Relaxed structures from a DFT study of interstitial H in amorphous In-Zn oxide (In:Zn = 1:5)

They can include metastable forms and reference structures, such as a clean host or a free molecule. Learned potentials proposed many of the starting structures, and made any amorphous part.

A periodic cell (HIn12O78Zn60, charge +1), relaxed in r2SCAN:
151
Lattice="12.2209 0 0 0 12.2209 0 0 0 12.2209" pbc="T T T"
O 5.303 6.827 0.011
Zn 7.787 1.102 0.126
Zn 3.562 5.931 0.279
In 4.903 11.76 0.288
O 5.31 1.742 0.356
Zn 10.307 6.093 0.368
O 0.451 10.229 0.544
O 2.857 4.08 0.613
Zn 6.652 5.474 0.587
O 0.047 5.769 0.568
Zn 3.385 2.212 0.701
O 11.962 0.716 0.871
In 10.769 11.11 0.915
Zn 10.207 1.902 0.989
O 10.363 8.003 1.032
Zn 1.483 11.88 0.951
Zn 0.192 3.818 1.081
Zn 1.269 8.568 1.067
In 4.954 8.579 1.236
O 7.094 9.249 1.2
O 9.218 0.162 1.283
O 8.472 5.917 1.288
O 2.967 7.626 1.313
Zn 8.406 7.896 1.587
O 7.797 2.378 1.687
O 5.493 4.712 1.95
O 10.668 3.354 2.135
O 4.924 10.729 2.156
In 5.849 2.725 2.263
Zn 2.933 4.315 2.592
Zn 0.25 5.934 2.605
O 3.703 2.452 2.665
Zn 9.298 4.797 2.699
O 0.646 7.84 2.837
O 2.007 11.797 2.802
Zn 8.508 1.004 2.881
O 0.987 4.154 2.919
Zn 6.66 10.224 2.891
O 5.667 7.619 3.043
O 10.906 10.475 2.983
Zn 2.605 7.588 3.331
In 10.836 8.238 3.31
Zn 5.156 5.835 3.485
O 10.709 6.071 3.529
O 8.758 8.686 3.455
Zn 3.546 10.819 3.493
Zn 0.232 11.478 3.61
O 7.522 11.762 3.626
O 3.158 5.816 3.802
Zn 11.193 2.463 3.892
Zn 9.156 10.67 3.867
In 2.56 1.347 3.983
O 0.453 1.202 4.262
O 6.215 2.203 4.306
Zn 7.123 7.926 4.279
O 2.971 9.179 4.335
O 9.553 1.49 4.434
O 8.539 4.582 4.539
O 4.059 0.055 4.827
Zn 6.083 0.268 4.766
Zn 8.043 2.75 4.843
Zn 1.115 4.107 4.917
O 6.338 9.675 4.871
O 5.294 4.898 5.212
Zn 10.366 5.186 5.265
O 2.659 2.946 5.431
Zn 4.73 3.062 5.379
Zn 4.619 9.064 5.449
O 11.495 3.612 5.505
O 0.438 10.86 5.463
O 10.915 8.259 5.565
Zn 7.104 5.187 5.812
Zn 3.425 5.705 5.833
O 9.364 10.929 5.791
Zn 1.924 9.821 5.949
O 1.217 5.757 5.975
O 7.472 7.114 6.005
Zn 0.695 0.518 6.08
Zn 0.249 7.325 6.077
O 4.208 7.395 6.419
Zn 11.083 10.077 6.373
In 9.393 0.648 6.511
Zn 9.291 7.582 6.602
In 7.445 10.258 6.619
O 6.43 12.074 6.661
O 8.274 2.334 6.759
O 3.596 10.159 6.876
O 4.725 2.073 7.103
O 10.005 5.785 7.148
In 4.267 12.134 7.07
O 11.354 0.893 7.155
Zn 11.586 2.82 7.294
Zn 5.936 7.233 7.288
O 1.321 8.347 7.363
O 2.096 0.639 7.529
Zn 6.53 2.487 7.74
Zn 8.982 4.028 7.654
O 7.095 4.451 7.663
O 3.12 4.843 7.657
In 2.808 2.714 7.783
Zn 3.237 8.373 7.797
O 6.191 9.123 7.83
O 8.975 9.185 7.793
Zn 1.138 5.229 7.863
O 11.75 10.382 8.188
O 0.871 3.323 8.412
Zn 0.482 12.07 8.58
O 8.719 12.075 8.739
O 10.253 3.129 8.796
O 5.486 6.455 9.04
Zn 0.351 8.723 9.002
Zn 3.748 5.801 9.148
Zn 7.695 8.414 9.063
O 4.812 11.886 9.226
In 10.224 6.383 9.277
Zn 5.174 9.994 9.296
In 10.014 10.473 9.344
Zn 6.922 5.234 9.441
O 0.043 5.812 9.364
Zn 6.824 0.132 9.53
O 8.229 6.654 9.464
Zn 9.72 1.373 9.595
O 6.843 2.038 9.579
O 3.799 8.553 9.587
O 10.781 8.348 9.776
O 11.375 0.255 9.982
O 3.537 2.466 9.982
Zn 11.632 3.943 9.995
O 1.857 11.201 10.017
Zn 3.241 0.483 10.148
Zn 5.396 7.711 10.549
O 6.671 9.217 10.467
O 2.687 5.618 10.696
H 1.21 11.267 10.738
Zn 5.53 2.684 10.796
Zn 2.31 3.685 10.912
Zn 2.63 9.403 10.875
O 10.099 5.013 10.972
O 0.989 8.326 10.971
Zn 8.608 3.799 11.15
Zn 0.913 6.364 11.088
O 6.754 4.316 11.174
Zn 12.115 1.332 11.277
O 9.324 2.052 11.428
O 0.475 3.125 11.452
O 9.715 10.264 11.457
O 6.818 11.871 11.537
Zn 11.188 8.719 11.641
Zn 7.747 10.136 11.806
O 4.147 9.898 11.94
O 2.927 0.483 12.171

A periodic cell (HIn12O78Zn60, charge +1), relaxed in HSE06:
151
Lattice="12.2209 0 0 0 12.2209 0 0 0 12.2209" pbc="T T T"
O 5.3 6.833 0.013
Zn 7.795 1.094 0.133
Zn 3.554 5.944 0.267
In 4.906 11.748 0.296
O 5.318 1.732 0.367
Zn 10.305 6.108 0.363
O 0.442 10.223 0.548
O 2.885 4.077 0.607
Zn 6.648 5.471 0.583
O 0.045 5.784 0.565
Zn 3.405 2.204 0.708
O 11.965 0.706 0.867
In 10.774 11.112 0.919
Zn 10.202 1.895 0.995
O 10.369 8.014 1.028
Zn 1.488 11.872 0.952
Zn 0.174 3.836 1.079
Zn 1.252 8.56 1.088
In 4.958 8.573 1.236
O 7.093 9.239 1.198
O 9.232 0.157 1.287
O 8.477 5.915 1.285
O 2.967 7.638 1.313
Zn 8.417 7.897 1.59
O 7.786 2.355 1.7
O 5.521 4.698 1.962
O 10.664 3.351 2.132
O 4.925 10.727 2.152
In 5.851 2.72 2.267
Zn 2.922 4.302 2.589
Zn 0.235 5.94 2.605
O 3.705 2.445 2.671
Zn 9.292 4.802 2.706
O 2.005 11.802 2.804
Zn 8.495 0.977 2.882
O 0.981 4.162 2.914
O 0.64 7.841 2.856
Zn 6.65 10.206 2.894
O 5.67 7.623 3.04
O 10.906 10.472 2.98
Zn 2.612 7.59 3.328
In 10.834 8.237 3.313
Zn 5.15 5.833 3.477
O 10.7 6.08 3.531
O 8.763 8.677 3.456
Zn 3.545 10.826 3.486
Zn 0.234 11.476 3.619
O 7.52 11.738 3.627
O 3.159 5.813 3.793
Zn 11.194 2.458 3.896
Zn 9.157 10.651 3.88
In 2.564 1.345 3.982
O 0.469 1.204 4.261
O 6.217 2.196 4.3
Zn 7.125 7.924 4.288
O 2.979 9.184 4.332
O 9.55 1.482 4.426
O 8.538 4.574 4.546
O 4.051 0.061 4.827
Zn 6.081 0.265 4.765
Zn 8.046 2.742 4.844
Zn 1.114 4.106 4.916
O 6.345 9.664 4.883
O 5.291 4.896 5.21
Zn 10.365 5.177 5.264
O 2.659 2.938 5.423
Zn 4.729 3.059 5.377
O 11.495 3.606 5.505
Zn 4.615 9.069 5.458
O 0.435 10.862 5.469
O 10.911 8.258 5.561
Zn 7.098 5.183 5.819
Zn 3.43 5.707 5.831
O 9.355 10.939 5.801
Zn 1.93 9.828 5.94
O 1.208 5.758 5.973
O 7.464 7.105 6.01
Zn 0.694 0.517 6.079
Zn 0.254 7.336 6.083
O 4.198 7.401 6.429
Zn 11.079 10.074 6.376
In 9.407 0.653 6.491
Zn 9.282 7.58 6.609
In 7.44 10.264 6.621
O 6.417 12.063 6.656
O 8.281 2.316 6.756
O 3.598 10.179 6.871
O 11.349 0.893 7.144
O 4.718 2.068 7.104
O 10.01 5.786 7.147
In 4.271 12.14 7.069
Zn 11.588 2.815 7.301
Zn 5.925 7.244 7.291
O 1.314 8.367 7.361
O 2.099 0.644 7.525
Zn 8.983 4.023 7.649
Zn 6.534 2.474 7.745
O 7.098 4.432 7.662
O 3.119 4.829 7.655
In 2.809 2.708 7.778
Zn 3.23 8.401 7.794
O 6.197 9.129 7.825
O 8.97 9.198 7.787
Zn 1.139 5.213 7.854
O 11.733 10.389 8.199
O 0.881 3.316 8.401
Zn 0.479 12.073 8.581
O 10.252 3.132 8.796
O 8.722 12.069 8.758
O 5.48 6.458 9.046
Zn 0.341 8.735 9.004
Zn 3.758 5.771 9.145
Zn 7.698 8.417 9.058
O 4.814 11.883 9.22
In 10.227 6.389 9.27
Zn 5.177 9.992 9.289
In 10.005 10.474 9.34
Zn 6.922 5.245 9.429
O 0.036 5.814 9.35
O 8.238 6.652 9.413
Zn 6.827 0.13 9.551
Zn 9.729 1.37 9.599
O 6.833 2.031 9.584
O 3.799 8.565 9.583
O 10.77 8.345 9.773
O 11.393 0.281 9.981
O 3.53 2.469 9.985
Zn 11.625 3.955 9.991
O 1.854 11.209 10.022
Zn 3.252 0.484 10.149
Zn 5.39 7.721 10.55
O 6.678 9.217 10.46
O 2.683 5.622 10.69
H 1.198 11.272 10.728
Zn 5.537 2.685 10.809
Zn 2.308 3.691 10.918
Zn 2.636 9.412 10.873
O 10.093 5.037 10.959
O 0.987 8.336 10.966
Zn 0.91 6.376 11.068
Zn 8.62 3.804 11.156
O 6.765 4.322 11.165
Zn 12.128 1.341 11.29
O 9.323 2.055 11.433
O 0.468 3.141 11.451
O 9.726 10.278 11.451
Zn 11.192 8.743 11.633
O 6.81 11.866 11.556
Zn 7.745 10.132 11.808
O 4.153 9.893 11.953
O 2.943 0.471 12.176

A periodic cell (In12O78Zn60), relaxed in r2SCAN:
150
Lattice="12.2209 0 0 0 12.2209 0 0 0 12.2209" pbc="T T T"
O 3.101 0.469 0.024
O 5.219 6.813 0.009
Zn 7.662 1.172 0.067
Zn 3.482 5.892 0.3
In 4.921 11.69 0.314
O 5.612 1.778 0.403
Zn 10.389 6.091 0.468
Zn 3.571 2.231 0.646
O 2.794 4.02 0.61
Zn 6.557 5.476 0.565
O 0.14 5.777 0.591
O 0.362 10.121 0.591
O 11.932 0.643 0.726
Zn 10.306 1.924 0.798
Zn 1.474 11.829 0.752
In 10.688 11.144 0.937
Zn 0.313 3.795 0.998
O 10.367 7.967 1.092
O 9.142 0.299 1.159
O 8.424 5.837 1.205
O 7.078 9.173 1.233
O 2.916 7.627 1.327
In 4.944 8.536 1.28
Zn 1.204 8.573 1.275
Zn 8.394 7.811 1.611
O 5.394 4.739 1.936
O 10.783 3.337 1.999
O 7.968 2.792 2.104
O 4.931 10.661 2.167
In 5.916 2.793 2.345
O 3.776 2.429 2.625
Zn 2.953 4.267 2.603
Zn 9.093 4.481 2.579
Zn 0.218 5.85 2.653
O 1.961 11.767 2.679
Zn 8.566 1.049 2.809
O 1.003 4.08 2.946
Zn 6.669 10.203 2.925
O 0.634 7.767 2.978
O 10.852 10.493 2.978
O 5.629 7.647 3.114
In 10.796 8.188 3.32
O 10.645 6.014 3.442
Zn 2.618 7.566 3.4
Zn 3.482 10.805 3.429
Zn 5.146 5.852 3.507
O 8.721 8.658 3.469
O 7.555 11.805 3.547
Zn 0.228 11.468 3.583
Zn 11.367 2.541 3.751
O 3.145 5.787 3.8
In 2.588 1.33 3.914
Zn 9.113 10.622 3.902
O 0.505 1.176 4.254
O 9.703 1.551 4.291
O 2.982 9.184 4.343
O 6.216 2.17 4.359
Zn 7.087 7.985 4.367
O 8.52 4.559 4.553
Zn 6.074 0.204 4.716
O 4.049 0.015 4.753
Zn 8.069 2.711 4.79
O 6.394 9.77 4.95
Zn 1.17 4.104 4.952
O 5.28 4.896 5.204
Zn 10.345 5.143 5.169
O 2.719 2.95 5.372
Zn 4.76 3.05 5.415
O 11.529 3.604 5.485
O 10.899 8.238 5.534
Zn 4.65 9.16 5.493
O 0.393 10.845 5.457
Zn 7.086 5.129 5.823
Zn 3.448 5.716 5.84
O 9.396 10.968 5.798
Zn 1.898 9.816 5.932
O 1.241 5.766 5.984
O 7.419 7.047 6.011
Zn 0.857 0.468 6.079
Zn 0.226 7.303 6.051
In 9.704 0.724 6.226
O 4.177 7.44 6.402
Zn 11.056 10.014 6.431
Zn 9.256 7.517 6.55
O 6.344 12.175 6.636
O 8.432 2.234 6.705
O 3.556 10.161 6.896
In 7.522 10.447 6.854
O 11.521 0.951 7.144
O 4.786 2.112 7.147
O 10.035 5.76 7.092
In 4.239 12.149 7.05
Zn 11.626 2.899 7.321
Zn 5.907 7.295 7.266
O 1.249 8.375 7.349
O 2.267 0.711 7.366
Zn 6.668 2.204 7.644
Zn 9.023 4.037 7.564
O 7.111 4.271 7.612
O 3.139 4.864 7.654
O 9.018 9.059 7.721
In 2.863 2.733 7.758
Zn 3.166 8.369 7.793
O 6.176 9.164 7.836
Zn 1.158 5.24 7.873
O 11.657 10.425 8.247
O 0.938 3.332 8.423
O 8.272 11.563 8.66
Zn 0.147 12.208 8.674
O 10.245 3.187 8.786
O 5.485 6.428 8.986
Zn 7.719 8.402 9.026
Zn 0.276 8.771 8.998
Zn 3.742 5.798 9.175
In 10.225 6.42 9.247
Zn 6.914 5.173 9.3
O 0.026 5.807 9.339
Zn 5.106 9.943 9.309
O 4.711 11.85 9.275
O 8.214 6.597 9.387
In 9.914 10.539 9.444
O 7.078 1.871 9.551
O 3.763 8.483 9.591
Zn 6.684 12.173 9.596
Zn 9.251 1.629 9.666
O 10.729 8.371 9.84
O 10.708 0.355 9.948
O 3.705 2.543 10.043
Zn 11.589 3.938 10.03
Zn 3.148 0.565 10.135
O 1.335 0.065 10.15
Zn 5.438 7.635 10.525
O 6.67 9.137 10.463
Zn 5.647 2.693 10.675
O 2.658 5.591 10.7
Zn 2.276 3.629 10.868
O 0.978 8.317 10.855
Zn 12.197 1.115 11.049
O 10.162 5.126 11.007
O 6.688 4.361 11.097
Zn 0.879 6.358 11.058
Zn 2.674 9.063 11.094
Zn 8.585 4.132 11.338
O 0.448 3.039 11.381
O 9.071 2.308 11.544
O 9.67 10.195 11.564
O 6.786 11.778 11.59
Zn 11.219 8.751 11.696
Zn 7.716 10.045 11.83
O 4.143 9.823 11.949

A periodic cell (In12O78Zn60), relaxed in HSE06:
150
Lattice="12.2209 0 0 0 12.2209 0 0 0 12.2209" pbc="T T T"
O 3.109 0.457 0.025
O 5.209 6.816 0.005
Zn 7.66 1.188 0.105
Zn 3.466 5.899 0.292
In 4.908 11.667 0.314
O 5.607 1.799 0.409
Zn 10.392 6.096 0.472
Zn 3.585 2.226 0.647
O 2.794 4.016 0.611
Zn 6.536 5.471 0.556
O 0.14 5.786 0.587
O 0.353 10.119 0.594
O 11.933 0.636 0.715
Zn 10.309 1.916 0.801
Zn 1.473 11.829 0.77
In 10.695 11.145 0.948
Zn 0.312 3.81 0.991
O 10.366 7.966 1.096
O 9.159 0.295 1.161
O 8.422 5.813 1.193
O 7.076 9.155 1.227
O 2.912 7.633 1.325
In 4.946 8.525 1.279
Zn 1.185 8.562 1.28
Zn 8.4 7.801 1.615
O 5.405 4.725 1.942
O 10.779 3.339 1.992
O 7.947 2.754 2.091
O 4.93 10.656 2.16
In 5.906 2.788 2.349
O 3.771 2.42 2.63
Zn 2.938 4.251 2.608
Zn 9.068 4.45 2.568
Zn 0.206 5.854 2.652
O 1.96 11.766 2.689
Zn 8.564 1.022 2.812
O 0.991 4.084 2.949
Zn 6.661 10.189 2.918
O 0.627 7.771 2.985
O 10.852 10.494 2.979
O 5.636 7.642 3.101
In 10.794 8.184 3.326
O 10.646 6.028 3.448
Zn 2.616 7.571 3.393
Zn 3.486 10.806 3.426
Zn 5.133 5.85 3.497
O 8.725 8.649 3.47
O 7.558 11.781 3.544
Zn 0.232 11.46 3.604
Zn 11.383 2.546 3.746
O 3.14 5.787 3.793
In 2.597 1.325 3.919
Zn 9.114 10.599 3.92
O 0.525 1.178 4.258
O 9.709 1.555 4.273
O 6.221 2.159 4.348
O 2.984 9.188 4.345
Zn 7.084 7.987 4.372
O 8.518 4.543 4.542
O 4.048 0.018 4.749
Zn 6.08 0.192 4.718
Zn 8.071 2.701 4.792
O 6.396 9.765 4.949
Zn 1.17 4.108 4.958
O 5.279 4.892 5.195
Zn 10.344 5.133 5.157
O 2.725 2.95 5.361
Zn 4.768 3.045 5.411
O 11.529 3.599 5.487
O 10.901 8.24 5.527
Zn 4.649 9.167 5.504
O 0.39 10.848 5.477
Zn 7.083 5.124 5.815
Zn 3.455 5.721 5.837
O 9.391 10.993 5.809
Zn 1.905 9.824 5.931
O 1.236 5.77 5.988
O 7.409 7.034 6.006
Zn 0.863 0.468 6.086
Zn 0.233 7.317 6.061
In 9.733 0.739 6.189
O 4.174 7.444 6.408
Zn 11.037 10.008 6.445
Zn 9.246 7.508 6.546
O 6.341 12.162 6.634
O 8.448 2.216 6.698
O 3.561 10.178 6.897
In 7.527 10.453 6.867
O 11.521 0.954 7.138
O 4.796 2.114 7.147
O 10.041 5.762 7.086
In 4.251 12.156 7.051
O 2.296 0.723 7.345
Zn 11.636 2.896 7.331
Zn 5.903 7.297 7.269
O 1.244 8.392 7.358
Zn 9.034 4.038 7.553
O 7.126 4.263 7.606
Zn 6.682 2.205 7.651
In 2.873 2.733 7.734
O 3.145 4.854 7.651
O 9.023 9.061 7.692
Zn 3.162 8.385 7.787
O 6.185 9.161 7.824
Zn 1.164 5.228 7.87
O 11.631 10.428 8.266
O 0.961 3.326 8.406
O 8.235 11.499 8.7
Zn 0.118 12.207 8.682
O 10.25 3.197 8.784
O 5.485 6.429 8.995
Zn 7.734 8.423 9.019
Zn 0.264 8.783 9.009
Zn 3.762 5.757 9.179
In 10.225 6.432 9.242
Zn 6.926 5.189 9.286
O 0.016 5.808 9.327
O 8.225 6.608 9.344
Zn 5.111 9.941 9.281
O 4.713 11.847 9.274
In 9.909 10.563 9.464
O 7.087 1.865 9.556
O 3.77 8.493 9.581
Zn 6.68 12.176 9.632
Zn 9.251 1.661 9.685
O 10.716 8.371 9.844
O 10.694 0.368 9.945
Zn 11.572 3.959 10.038
O 1.335 0.087 10.13
Zn 3.151 0.576 10.13
O 3.709 2.55 10.052
Zn 5.44 7.649 10.524
O 6.676 9.144 10.454
Zn 5.659 2.698 10.687
O 2.654 5.591 10.694
Zn 2.271 3.631 10.868
O 0.975 8.322 10.862
Zn 12.206 1.116 11.047
O 10.154 5.153 10.997
Zn 0.876 6.365 11.04
O 6.699 4.371 11.083
Zn 2.685 9.051 11.08
O 0.435 3.049 11.374
Zn 8.59 4.149 11.375
O 9.067 2.322 11.559
O 9.674 10.21 11.572
O 6.772 11.79 11.629
Zn 11.204 8.767 11.696
Zn 7.705 10.052 11.834
O 4.141 9.806 11.967

A periodic cell (In12O78Zn60), relaxed in r2SCAN:
150
Lattice="12.2209 0 0 0 12.2209 0 0 0 12.2209" pbc="T T T"
O 3.029 0.512 0.055
Zn 7.782 1.157 0.185
Zn 3.548 5.893 0.304
In 4.928 11.754 0.316
O 5.385 1.792 0.377
Zn 10.315 6.04 0.361
O 0.064 5.692 0.521
O 2.766 4.056 0.636
Zn 6.608 5.521 0.569
O 0.463 10.136 0.643
Zn 3.442 2.244 0.736
O 12.037 0.611 0.761
Zn 10.404 1.84 0.79
In 10.788 11.074 0.895
Zn 1.574 11.75 0.891
Zn 0.292 3.732 1.003
O 10.359 7.94 1.013
Zn 1.294 8.488 1.062
O 9.279 0.197 1.246
In 4.906 8.587 1.246
O 7.082 9.21 1.179
O 8.448 5.87 1.261
O 2.961 7.557 1.359
Zn 8.399 7.854 1.565
O 7.839 2.457 1.766
O 5.422 4.738 1.914
O 10.711 3.273 2.059
O 4.957 10.704 2.18
In 5.877 2.768 2.285
Zn 2.918 4.304 2.628
Zn 9.268 4.656 2.627
Zn 0.196 5.855 2.569
O 3.732 2.472 2.704
O 0.62 7.754 2.846
O 2.021 11.765 2.788
Zn 8.6 1.014 2.853
O 0.975 4.103 2.918
Zn 6.701 10.19 2.882
O 5.668 7.615 3.041
O 10.895 10.443 2.973
In 10.817 8.191 3.294
Zn 2.559 7.559 3.365
O 8.745 8.669 3.43
Zn 5.134 5.844 3.485
O 10.657 6.013 3.478
Zn 3.554 10.797 3.494
Zn 0.246 11.434 3.572
O 7.548 11.768 3.565
Zn 11.207 2.44 3.848
O 3.143 5.799 3.836
Zn 9.165 10.668 3.865
In 2.552 1.323 3.962
O 0.449 1.164 4.237
O 6.21 2.194 4.312
Zn 7.125 7.913 4.284
O 2.975 9.156 4.337
O 9.566 1.481 4.456
O 8.508 4.555 4.505
Zn 6.099 0.246 4.717
O 4.07 0.048 4.801
Zn 8.04 2.719 4.839
Zn 1.098 4.087 4.917
O 6.352 9.666 4.875
O 5.29 4.89 5.199
Zn 10.325 5.156 5.229
O 2.649 2.93 5.412
Zn 4.716 3.05 5.354
O 0.429 10.814 5.431
O 11.474 3.592 5.48
Zn 4.625 9.06 5.458
O 10.888 8.228 5.556
Zn 7.099 5.171 5.803
Zn 3.42 5.698 5.848
O 9.361 10.926 5.788
O 1.198 5.731 5.983
O 7.459 7.101 6.013
Zn 1.92 9.796 5.952
Zn 0.674 0.47 6.064
Zn 0.225 7.298 6.071
O 4.193 7.394 6.444
Zn 11.073 10.056 6.36
In 9.376 0.643 6.546
Zn 9.272 7.579 6.645
In 7.449 10.265 6.635
O 6.422 12.071 6.615
O 8.254 2.343 6.763
O 3.598 10.158 6.864
In 4.264 12.142 7.041
O 11.353 0.862 7.147
O 4.725 2.08 7.088
O 9.99 5.769 7.13
Zn 11.566 2.791 7.271
Zn 5.933 7.245 7.296
O 1.318 8.312 7.347
O 2.111 0.616 7.445
O 3.112 4.81 7.646
Zn 6.512 2.501 7.75
In 2.791 2.678 7.745
Zn 8.954 4.03 7.665
O 7.064 4.477 7.678
Zn 3.231 8.374 7.828
O 6.176 9.133 7.831
O 8.958 9.193 7.816
Zn 1.117 5.191 7.862
O 11.769 10.34 8.167
O 0.868 3.281 8.376
Zn 0.503 12.008 8.625
O 8.666 12.071 8.71
O 10.245 3.126 8.771
Zn 0.332 8.676 8.985
O 5.414 6.54 9.072
Zn 7.673 8.45 9.115
Zn 3.756 5.703 9.153
Zn 5.148 10.054 9.242
O 4.831 11.947 9.213
In 10.221 6.342 9.275
Zn 6.872 5.31 9.441
O 0.037 5.746 9.379
O 8.223 6.675 9.435
In 10.047 10.533 9.359
Zn 6.826 0.156 9.56
Zn 9.691 1.395 9.628
O 6.848 2.066 9.586
O 3.665 8.77 9.619
O 10.767 8.31 9.754
O 11.207 0.198 9.944
O 3.577 2.513 9.983
Zn 11.626 3.842 10.029
Zn 3.254 0.542 10.171
O 1.686 11.635 10.213
O 6.591 9.254 10.476
Zn 5.188 7.832 10.562
O 2.692 5.584 10.705
Zn 5.522 2.715 10.792
Zn 2.429 9.799 10.818
Zn 2.269 3.65 10.905
O 0.973 8.358 10.944
O 10.086 4.979 10.959
Zn 0.326 0.895 11.117
Zn 0.931 6.389 11.054
Zn 8.549 3.829 11.158
O 6.706 4.367 11.157
O 9.25 2.089 11.423
O 0.496 2.906 11.38
O 9.705 10.208 11.464
Zn 11.19 8.676 11.622
O 6.835 11.889 11.579
Zn 7.733 10.129 11.802
O 3.99 9.942 12.02
O 5.253 6.86 12.208

A periodic cell (HIn12O78Zn60, charge -1), relaxed in r2SCAN:
151
Lattice="12.2209 0 0 0 12.2209 0 0 0 12.2209" pbc="T T T"
Zn 7.638 1.141 0.067
In 4.894 11.537 0.171
Zn 3.521 5.869 0.326
O 5.665 1.787 0.418
Zn 10.409 6.098 0.501
O 2.906 3.965 0.629
Zn 6.581 5.48 0.615
O 0.369 10.197 0.614
Zn 3.631 2.155 0.689
O 0.081 5.625 0.691
O 11.915 0.687 0.752
Zn 1.481 11.831 0.759
Zn 10.268 1.918 0.867
In 10.681 11.145 0.868
Zn 0.268 3.692 1.109
O 10.369 7.991 1.059
O 9.111 0.271 1.173
O 8.461 5.819 1.23
Zn 1.268 8.467 1.205
O 7.066 9.158 1.169
In 4.919 8.487 1.269
O 3.026 7.5 1.473
Zn 8.401 7.821 1.576
O 5.437 4.729 1.988
O 10.767 3.258 2.143
O 4.918 10.608 2.086
O 8.011 2.791 2.184
In 5.954 2.777 2.366
Zn 3.003 4.261 2.606
Zn 9.123 4.483 2.634
O 3.817 2.402 2.658
Zn 0.238 5.845 2.682
O 1.986 11.826 2.672
Zn 8.6 1.035 2.862
Zn 6.659 10.164 2.872
O 10.843 10.527 2.941
O 1.064 4.087 2.959
O 0.652 7.779 2.966
O 5.742 7.598 3.073
In 10.814 8.218 3.275
Zn 2.624 7.531 3.444
O 8.738 8.684 3.417
Zn 3.493 10.818 3.37
Zn 5.171 5.855 3.549
O 10.658 6.04 3.464
Zn 0.225 11.507 3.511
O 7.502 11.787 3.479
Zn 9.107 10.671 3.85
Zn 11.242 2.442 3.909
O 3.18 5.752 3.866
In 2.588 1.35 3.953
O 0.502 1.195 4.252
Zn 7.156 7.955 4.346
O 3.027 9.194 4.305
O 6.238 2.171 4.388
O 9.614 1.429 4.468
O 8.56 4.556 4.61
O 4.065 0.007 4.718
Zn 6.083 0.203 4.685
Zn 8.091 2.702 4.856
Zn 1.163 4.115 4.944
O 6.404 9.723 4.902
Zn 10.37 5.2 5.203
O 5.342 4.899 5.251
O 2.749 2.993 5.378
Zn 4.786 3.056 5.412
O 0.422 10.853 5.366
O 11.521 3.642 5.492
O 10.876 8.256 5.514
Zn 4.666 9.144 5.469
O 9.336 10.924 5.757
Zn 7.143 5.157 5.852
Zn 3.462 5.673 5.866
Zn 1.938 9.853 5.862
O 1.224 5.77 6.009
O 7.471 7.085 6.035
Zn 0.203 7.308 6.037
Zn 0.76 0.459 6.076
Zn 11.068 10.071 6.285
O 4.199 7.418 6.365
In 9.452 0.622 6.533
Zn 9.29 7.569 6.61
O 6.338 12.1 6.59
O 8.372 2.328 6.797
In 7.489 10.361 6.773
O 3.585 10.153 6.881
In 4.246 12.16 6.998
O 11.413 0.997 7.099
O 2.285 0.735 7.226
O 4.811 2.134 7.164
O 10.094 5.825 7.15
O 1.24 8.449 7.232
Zn 11.592 2.918 7.308
Zn 5.906 7.248 7.261
Zn 9.068 4.116 7.638
Zn 6.629 2.444 7.748
In 2.854 2.736 7.742
O 7.165 4.421 7.704
O 3.16 4.879 7.685
Zn 3.131 8.328 7.715
O 6.157 9.135 7.807
O 8.993 9.088 7.824
Zn 1.174 5.248 7.897
O 11.56 10.617 8.075
O 0.93 3.333 8.373
O 8.39 11.74 8.468
Zn 0.059 0.131 8.664
O 10.258 3.192 8.831
Zn 0.457 9.197 8.874
O 5.542 6.449 9.016
Zn 7.644 8.407 9.061
Zn 3.783 5.819 9.209
Zn 4.996 9.915 9.204
O 4.719 11.842 9.23
In 10.352 6.564 9.297
Zn 7.013 5.292 9.425
O 0.087 5.788 9.398
In 9.918 10.548 9.391
O 8.334 6.701 9.504
O 3.719 8.363 9.522
Zn 6.709 12.207 9.465
O 7.087 1.899 9.586
Zn 9.253 1.664 9.724
H 1.567 10.079 9.733
O 11.046 8.505 9.772
O 1.331 0.435 10.002
O 10.692 0.364 10.013
O 3.766 2.561 10.046
Zn 3.187 0.605 10.094
Zn 11.605 3.954 10.055
O 6.572 9.206 10.431
Zn 5.343 7.696 10.554
Zn 5.675 2.727 10.739
O 2.714 5.526 10.73
Zn 2.461 9.166 10.823
Zn 2.325 3.575 10.93
O 10.194 5.176 11.005
Zn 12.189 1.178 11.1
O 6.744 4.378 11.145
Zn 0.909 6.175 11.177
O 0.463 3.089 11.434
Zn 8.644 4.169 11.399
O 1.039 8.028 11.548
O 9.642 10.169 11.488
O 6.773 11.782 11.487
O 9.064 2.326 11.604
Zn 11.36 8.748 11.697
Zn 7.703 10.045 11.782
O 4.008 9.706 11.889
O 3.121 0.428 12.2
O 5.262 6.786 12.215
